Relaxed crystal structures

AlVO4 (C2/m), relaxed in r2SCANh:
{"group": "C2/m", "cell": {"a": 11.617, "b": 3.59, "c": 6.357, "beta": 107.83}, "sites": [["Al", "4i", 0.2055, 0, 0.3182], ["V", "4i", 0.1012, 0, 0.7395], ["O", "4i", 0.1406, 0, 0.0083], ["O", "4i", 0.2613, 0, 0.6476], ["O", "4i", 0.0511, 0, 0.3455], ["O", "4i", 0.3668, 0, 0.3024]]}

CaV2O6 (C2/m), relaxed in r2SCAN+U:
{"group": "C2/m", "cell": {"a": 9.35, "b": 3.585, "c": 7.119, "beta": 111.99}, "sites": [["Ca", "2a", 0, 0, 0], ["V", "4i", 0.1874, 0, 0.6372], ["O", "4i", 0.9704, 0, 0.3082], ["O", "4i", 0.3315, 0, 0.8642], ["O", "4i", 0.3029, 0, 0.4351]]}

Al2V4O13 (C2/m), relaxed in r2SCAN+U:
{"group": "C2/m", "cell": {"a": 11.702, "b": 3.599, "c": 10.167, "beta": 101.36}, "sites": [["Al", "4i", 0.2177, 0, 0.392], ["V", "4i", 0.9135, 0, 0.353], ["V", "4i", 0.1531, 0, 0.0338], ["O", "2a", 0, 0, 0], ["O", "4i", 0.1779, 0, 0.1964], ["O", "4i", 0.8857, 0, 0.1908], ["O", "4i", 0.7467, 0, 0.4092], ["O", "4i", 0.0618, 0, 0.4014], ["O", "4i", 0.3784, 0, 0.3815], ["O", "4i", 0.3175, 0, -0.0023]]}

TaVO5 (P4/n), relaxed in r2SCAN+U:
{"group": "P4/n", "origin": 2, "cell": {"a": 6.75, "c": 3.989}, "sites": [["Ta", "2c", 0.25, 0.25, 0.2115], ["V", "2b", 0.25, 0.75, 0.5], ["O", "2c", 0.25, 0.25, 0.7558], ["O", "8g", 0.2812, 0.5416, 0.2635]]}

NbVO5 (P21/c), relaxed in r2SCAN+U:
{"group": "P2_1/c", "cell": {"a": 13.765, "b": 5.521, "c": 13.867, "beta": 120.22}, "sites": [["Nb", "4e", 0.0585, 0.2403, 0.3569], ["Nb", "4e", 0.4412, 0.739, 0.298], ["V", "4e", 0.1539, 0.7363, 0.5618], ["V", "4e", 0.3458, 0.236, 0.4078], ["O", "4e", 0.0052, 0.5276, 0.2649], ["O", "4e", 0.0776, 0.7341, 0.1278], ["O", "4e", 0.1202, 0.5347, 0.9685], ["O", "4e", 0.1253, 0.0317, 0.996], ["O", "4e", 0.2044, 0.2422, 0.8659], ["O", "4e", 0.2958, 0.75, 0.6603], ["O", "4e", 0.3705, 0.5309, 0.8668], ["O", "4e", 0.3818, 0.0338, 0.8504], ["O", "4e", 0.4234, 0.2437, 0.0503], ["O", "4e", 0.4927, 0.0289, 0.2579]]}

NbVO5 (Pnma), relaxed in r2SCAN+U:
{"group": "Pnma", "cell": {"a": 7.665, "b": 6.801, "c": 7.937}, "sites": [["Nb", "4c", 0.1528, 0.25, 0.2447], ["V", "4c", 0.8782, 0.25, 0.8777], ["O", "4c", 0.7014, 0.25, 0.0101], ["O", "4c", 0.0564, 0.25, 1.005], ["O", "8d", 0.1238, 0.5421, 0.2426], ["O", "4c", 0.3783, 0.25, 0.1891]]}
